Relaxed structures: P42/mnm MoO2(100) on P63/mmc BN(0001)

5 cells of MoO2(100) on 12 of BN(0001), with [010] along [11-20]; the film is strained by +1.9% and −3.9% in the plane and +0.1% along its normal. The learned potential PET-MAD placed the film on the substrate, for up to three pairs of terminations. DFT then relaxed up to 6 Å on each side of the interface, with the rest of the substrate held and the rest of the film rigid, and the same atoms of each slab alone.

The interface (72 B, 25 Mo, 72 N and 50 O atoms), relaxed in r2SCAN+rVV10:
219
Lattice="-5.0046 0 0 0 -13.0023 0 0 0 46.08" pbc="T T F"
N -3.737 -12.28 7.11
N -1.235 -12.28 7.11
B -4.988 -11.557 7.11
B -2.486 -11.557 7.11
N -4.988 -10.113 7.11
N -2.486 -10.113 7.11
B -3.737 -9.39 7.11
B -1.234 -9.39 7.11
N -3.737 -7.946 7.11
N -1.235 -7.946 7.11
B -4.988 -7.223 7.11
B -2.486 -7.223 7.11
N -4.988 -5.779 7.11
N -2.486 -5.779 7.11
B -3.737 -5.056 7.11
B -1.234 -5.056 7.11
N -3.737 -3.611 7.11
N -1.235 -3.611 7.11
B -4.988 -2.889 7.11
B -2.486 -2.889 7.11
N -4.988 -1.444 7.11
N -2.486 -1.444 7.11
B -3.737 -0.722 7.11
B -1.234 -0.722 7.11
B -3.763 -12.289 10.433
B -1.261 -12.289 10.433
N -2.512 -11.567 10.433
N -0.01 -11.567 10.433
B -2.512 -10.122 10.433
B -0.01 -10.122 10.433
N -3.763 -9.4 10.433
N -1.261 -9.4 10.433
B -3.763 -7.955 10.433
B -1.261 -7.955 10.433
N -2.512 -7.233 10.433
N -0.01 -7.233 10.433
B -2.512 -5.788 10.433
B -0.01 -5.788 10.433
N -3.763 -5.066 10.433
N -1.261 -5.066 10.433
B -3.763 -3.621 10.433
B -1.261 -3.621 10.433
N -2.512 -2.898 10.433
N -0.01 -2.898 10.433
B -2.512 -1.454 10.433
B -0.01 -1.454 10.433
N -3.763 -0.732 10.433
N -1.261 -0.732 10.433
N -3.753 -12.28 13.801
N -1.251 -12.28 13.801
B -2.502 -11.558 13.801
B 0 -11.558 13.801
N -2.502 -10.113 13.801
N 0 -10.113 13.801
B -3.753 -9.39 13.801
B -1.251 -9.39 13.801
N -3.753 -7.946 13.801
N -1.251 -7.946 13.801
B -2.502 -7.223 13.801
B 0 -7.223 13.801
N -2.502 -5.779 13.801
N 0 -5.779 13.801
B -3.753 -5.056 13.801
B -1.251 -5.056 13.801
N -3.753 -3.612 13.801
N -1.251 -3.612 13.801
B -2.502 -2.889 13.801
B 0 -2.889 13.801
N -2.502 -1.445 13.801
N 0 -1.445 13.801
B -3.753 -0.722 13.801
B -1.251 -0.722 13.801
B -3.753 -12.28 17.037
B -1.251 -12.28 17.037
N -2.502 -11.558 17.037
N 0 -11.558 17.037
B -2.502 -10.113 17.037
B 0 -10.113 17.037
N -3.753 -9.39 17.037
N -1.251 -9.39 17.037
B -3.753 -7.946 17.037
B -1.251 -7.946 17.037
N -2.502 -7.223 17.037
N 0 -7.223 17.037
B -2.502 -5.779 17.037
B 0 -5.779 17.037
N -3.753 -5.056 17.037
N -1.251 -5.056 17.037
B -3.753 -3.612 17.037
B -1.251 -3.612 17.037
N -2.502 -2.889 17.037
N 0 -2.889 17.037
B -2.502 -1.445 17.037
B 0 -1.445 17.037
N -3.753 -0.722 17.037
N -1.251 -0.722 17.037
N -3.761 -12.275 20.302
N -1.256 -12.275 20.302
B -2.509 -11.554 20.305
B -0.006 -11.551 20.306
N -2.508 -10.109 20.308
N -0.007 -10.106 20.307
B -3.759 -9.387 20.314
B -1.258 -9.384 20.314
N -3.76 -7.942 20.321
N -1.258 -7.94 20.322
B -2.509 -7.218 20.326
B -0.006 -7.219 20.327
N -2.509 -5.774 20.331
N -0.006 -5.774 20.329
B -3.76 -5.051 20.331
B -1.258 -5.052 20.33
N -3.761 -3.606 20.324
N -1.256 -3.608 20.325
B -2.508 -2.887 20.321
B -0.007 -2.882 20.322
N -2.509 -1.443 20.311
N -0.006 -1.437 20.31
B -3.758 -0.717 20.309
B -1.259 -0.717 20.308
N -0.012 -11.554 23.526
B -3.769 -12.281 23.554
B -1.257 -12.282 23.558
N -2.512 -11.565 23.574
B -2.517 -10.12 23.579
B -0.009 -10.111 23.568
N -3.761 -9.39 23.571
N -1.266 -9.396 23.597
B -1.259 -7.951 23.618
B -3.769 -7.946 23.614
N -2.513 -7.23 23.649
N -0.014 -7.222 23.605
B -2.515 -5.784 23.649
B -0.007 -5.779 23.641
N -3.761 -5.055 23.631
B -3.765 -3.61 23.626
B -1.257 -3.614 23.628
N -2.509 -2.892 23.632
N -0.011 -2.887 23.587
B -2.512 -1.447 23.589
B -0.007 -1.444 23.58
N -3.76 -0.722 23.553
N -1.261 -0.724 23.579
N -1.263 -5.061 23.658
O -4.631 -11.445 26.492
O -4.658 -8.843 26.487
O -4.641 -6.245 26.493
O -4.634 -3.647 26.494
O -4.663 -1.048 26.486
Mo -4.898 -12.747 27.87
Mo -4.897 -10.144 27.872
Mo -4.899 -7.547 27.874
Mo -4.897 -4.946 27.873
Mo -4.897 -2.344 27.874
O -1.157 -11.446 28.641
O -1.162 -8.846 28.641
O -1.161 -6.246 28.64
O -1.16 -3.644 28.64
O -1.16 -1.044 28.643
O -3.525 -12.746 29.098
O -3.523 -10.146 29.099
O -3.523 -7.545 29.101
O -3.527 -4.945 29.101
O -3.522 -2.344 29.1
Mo -2.408 -11.448 30.259
Mo -2.409 -8.847 30.26
Mo -2.408 -6.242 30.26
Mo -2.408 -3.649 30.26
Mo -2.408 -1.041 30.259
O -1.26 -12.746 31.283
O -1.261 -10.146 31.282
O -1.261 -7.546 31.282
O -1.26 -4.945 31.283
O -1.261 -2.344 31.281
O -3.771 -11.446 31.589
O -3.769 -8.846 31.59
O -3.77 -6.245 31.59
O -3.77 -3.645 31.59
O -3.77 -1.044 31.59
Mo -4.888 -12.746 32.682
Mo -4.888 -10.146 32.682
Mo -4.888 -7.545 32.682
Mo -4.888 -4.945 32.682
Mo -4.888 -2.344 32.682
O -0.955 -11.448 33.815
O -0.955 -8.847 33.815
O -0.955 -6.247 33.815
O -0.955 -3.647 33.815
O -0.955 -1.046 33.815
O -3.461 -12.746 34.053
O -3.461 -10.146 34.053
O -3.461 -7.545 34.053
O -3.461 -4.945 34.053
O -3.461 -2.344 34.053
Mo -2.369 -11.447 35.102
Mo -2.369 -8.847 35.102
Mo -2.369 -6.246 35.102
Mo -2.369 -3.646 35.102
Mo -2.369 -1.045 35.102
O -1.322 -12.746 36.321
O -1.322 -10.146 36.321
O -1.322 -7.545 36.321
O -1.322 -4.945 36.321
O -1.322 -2.344 36.321
O -3.739 -11.446 36.619
O -3.739 -8.846 36.619
O -3.739 -6.245 36.619
O -3.739 -3.645 36.619
O -3.739 -1.044 36.619
Mo -4.913 -12.747 37.516
Mo -4.913 -10.147 37.516
Mo -4.913 -7.547 37.516
Mo -4.913 -4.946 37.516
Mo -4.913 -2.346 37.516
O -0.037 -11.448 38.902
O -0.037 -8.847 38.902
O -0.037 -6.247 38.902
O -0.037 -3.646 38.902
O -0.037 -1.046 38.902

The strained slab of P42/mnm MoO2(100) alone (25 Mo and 50 O atoms), relaxed in r2SCAN+rVV10:
75
Lattice="-5.0046 0 0 0 -13.0023 0 0 0 25.6" pbc="T T F"
O -4.655 -11.445 6.618
O -4.652 -8.847 6.619
O -4.658 -6.242 6.616
O -4.654 -3.644 6.62
O -4.655 -1.044 6.618
Mo -4.905 -12.745 7.996
Mo -4.902 -10.146 8
Mo -4.905 -7.543 7.994
Mo -4.903 -4.945 8
Mo -4.903 -2.343 7.999
O -1.164 -11.445 8.773
O -1.162 -8.844 8.773
O -1.163 -6.245 8.774
O -1.161 -3.644 8.773
O -1.164 -1.043 8.772
O -3.532 -12.745 9.223
O -3.525 -10.145 9.221
O -3.531 -7.546 9.22
O -3.526 -4.945 9.223
O -3.528 -2.344 9.223
Mo -2.416 -11.45 10.386
Mo -2.416 -8.839 10.385
Mo -2.416 -6.251 10.385
Mo -2.417 -3.642 10.385
Mo -2.415 -1.042 10.385
O -1.272 -12.745 11.411
O -1.273 -10.145 11.409
O -1.272 -7.545 11.413
O -1.274 -4.945 11.408
O -1.272 -2.343 11.409
O -3.776 -11.446 11.715
O -3.776 -8.845 11.716
O -3.777 -6.245 11.715
O -3.779 -3.644 11.714
O -3.778 -1.044 11.715
Mo -4.897 -12.746 12.806
Mo -4.897 -10.145 12.806
Mo -4.897 -7.545 12.806
Mo -4.897 -4.944 12.806
Mo -4.897 -2.344 12.806
O -0.964 -11.447 13.939
O -0.964 -8.847 13.939
O -0.964 -6.246 13.939
O -0.964 -3.646 13.939
O -0.964 -1.045 13.939
O -3.469 -12.745 14.177
O -3.469 -10.145 14.177
O -3.469 -7.544 14.177
O -3.469 -4.944 14.177
O -3.469 -2.344 14.177
Mo -2.378 -11.446 15.226
Mo -2.378 -8.846 15.226
Mo -2.378 -6.246 15.226
Mo -2.378 -3.645 15.226
Mo -2.378 -1.045 15.226
O -1.33 -12.746 16.445
O -1.33 -10.145 16.445
O -1.33 -7.545 16.445
O -1.33 -4.944 16.445
O -1.33 -2.344 16.445
O -3.748 -11.445 16.743
O -3.748 -8.845 16.743
O -3.748 -6.245 16.743
O -3.748 -3.644 16.743
O -3.748 -1.044 16.743
Mo -4.922 -12.747 17.64
Mo -4.922 -10.146 17.64
Mo -4.922 -7.546 17.64
Mo -4.922 -4.946 17.64
Mo -4.922 -2.345 17.64
O -0.046 -11.447 19.026
O -0.046 -8.847 19.026
O -0.046 -6.246 19.026
O -0.046 -3.646 19.026
O -0.046 -1.045 19.026
